Relaxed crystal structures

Co2NiPt3 (P-3m1), relaxed in r2SCAN:
{"group": "P-3m1", "cell": {"a": 5.323, "c": 6.536}, "sites": [["Co", "1a", 0, 0, 0], ["Co", "3e", 0.5, 0, 0], ["Ni", "2d", "1/3", "2/3", 0.3195], ["Pt", "6i", 0.8327, 0.1673, 0.3191]]}

Co4NiPt4 (C2/m), relaxed in r2SCAN:
{"group": "C2/m", "cell": {"a": 4.575, "b": 8.047, "c": 6.405, "beta": 88.46}, "sites": [["Ni", "2a", 0, 0, 0], ["Co", "4g", 0, 0.3482, 0], ["Co", "4i", 0.3299, 0, 0.3143], ["Pt", "8j", 0.3281, 0.335, 0.3204]]}

Co3NiPt5 (C2), relaxed in r2SCAN:
{"group": "C2", "cell": {"a": 4.661, "b": 8.024, "c": 6.534, "beta": 90.61}, "sites": [["Pt", "2a", 0, 0, 0], ["Co", "2a", 0, 0.3419, 0], ["Ni", "2a", 0, 0.662, 0], ["Co", "4c", 0.334, 0.0001, 0.3298], ["Pt", "4c", 0.3216, 0.3327, 0.3282], ["Pt", "4c", 0.3214, 0.6676, 0.3263]]}

Co3NiPt4 (P4mm), relaxed in r2SCAN:
{"group": "P4mm", "cell": {"a": 3.815, "c": 7.238}, "sites": [["Co", "1a", 0, 0, 0], ["Ni", "1b", 0.5, 0.5, -0.012], ["Co", "2c", 0.5, 0, 0.2057], ["Pt", "1a", 0, 0, 0.4531], ["Pt", "1b", 0.5, 0.5, 0.4544], ["Pt", "2c", 0.5, 0, 0.7456]]}

Co2NiPt3 (C2/m), relaxed in r2SCAN:
{"group": "C2/m", "cell": {"a": 9.327, "b": 5.352, "c": 6.469, "beta": 89.5}, "sites": [["Co", "2a", 0, 0, 0], ["Co", "2b", 0, 0.5, 0], ["Ni", "4e", 0.25, 0.25, 0], ["Co", "4i", 0.3343, 0, 0.3184], ["Pt", "4i", 0.8327, 0, 0.3185], ["Pt", "8j", 0.0847, 0.2508, 0.3207]]}

Co2NiPt3 (C2/m), relaxed in r2SCAN:
{"group": "C2/m", "cell": {"a": 9.313, "b": 5.346, "c": 7.969, "beta": 125.64}, "sites": [["Co", "2a", 0, 0, 0], ["Co", "2b", 0, 0.5, 0], ["Ni", "4e", 0.25, 0.25, 0], ["Co", "4i", 0.4947, 0, 0.3182], ["Pt", "4i", 0.9932, 0, 0.315], ["Pt", "8j", 0.248, 0.2492, 0.3222]]}

Co2NiPt3 (Cmmm), relaxed in r2SCAN:
{"group": "Cmmm", "cell": {"a": 3.806, "b": 11.413, "c": 7.337}, "sites": [["Co", "2a", 0, 0, 0], ["Co", "2d", 0, 0, 0.5], ["Co", "4i", 0, 0.3336, 0], ["Ni", "4j", 0, 0.3349, 0.5], ["Pt", "4l", 0, 0.5, 0.2499], ["Pt", "8n", 0, 0.167, 0.2509]]}

Co2NiPt3 (P21/m), relaxed in r2SCAN:
{"group": "P2_1/m", "cell": {"a": 4.554, "b": 5.386, "c": 6.51, "beta": 87.84}, "sites": [["Co", "2e", -0.0037, 0.25, -0.0013], ["Ni", "2e", 0.3293, 0.25, 0.33], ["Co", "2e", 0.6745, 0.25, 0.6705], ["Pt", "2b", 0.5, 0, 0], ["Pt", "4f", 0.8279, -0.0001, 0.3353]]}

Co5Ni2Pt5 (P-1), relaxed in r2SCAN:
{"group": "P-1", "cell": {"a": 4.463, "b": 5.381, "c": 6.469, "alpha": 89.83, "beta": 86.71, "gamma": 90.15}, "sites": [["Co", "2i", -0.0035, 0.2365, -0.0031], ["Ni", "2i", 0.3218, 0.2443, 0.3221], ["Co", "2i", 0.6782, 0.2428, 0.683], ["Co", "1d", 0.5, 0, 0], ["Pt", "1e", 0.5, 0.5, 0], ["Pt", "2i", 0.8154, 0.0005, 0.3328], ["Pt", "2i", 0.8224, 0.4994, 0.3353]]}

Co5Ni2Pt5 (P4/mmm), relaxed in r2SCAN:
{"group": "P4/mmm", "cell": {"a": 3.783, "c": 10.829}, "sites": [["Co", "1a", 0, 0, 0], ["Pt", "1c", 0.5, 0.5, 0], ["Co", "4i", 0, 0.5, 0.161], ["Pt", "2g", 0, 0, 0.3309], ["Pt", "2h", 0.5, 0.5, 0.3296], ["Ni", "2e", 0, 0.5, 0.5]]}

Co5Ni2Pt5 (P21/m), relaxed in r2SCAN:
{"group": "P2_1/m", "cell": {"a": 4.468, "b": 12.845, "c": 5.398, "beta": 89.97}, "sites": [["Co", "2e", -0.0317, 0.25, 0.2397], ["Co", "2e", -0.0358, 0.25, 0.7583], ["Co", "2e", 0.4457, 0.25, -0.0001], ["Pt", "2e", 0.4531, 0.25, 0.4982], ["Ni", "4f", 0.3083, 0.4131, 0.2442], ["Co", "4f", 0.3091, 0.4094, 0.7584], ["Pt", "4f", 0.8027, 0.4144, 0.0003], ["Pt", "4f", 0.8155, 0.4167, 0.4996]]}

Co3NiPt5 (Imm2), relaxed in r2SCAN:
{"group": "Imm2", "cell": {"a": 2.693, "b": 3.721, "c": 24.397}, "sites": [["Co", "2a", 0, 0, 0], ["Ni", "2a", 0, 0, 0.1089], ["Co", "2a", 0, 0, 0.2169], ["Co", "2a", 0, 0, 0.328], ["Pt", "2a", 0, 0, 0.4447], ["Pt", "2a", 0, 0, 0.554], ["Pt", "2a", 0, 0, 0.6637], ["Pt", "2a", 0, 0, 0.7726], ["Pt", "2a", 0, 0, 0.8818]]}
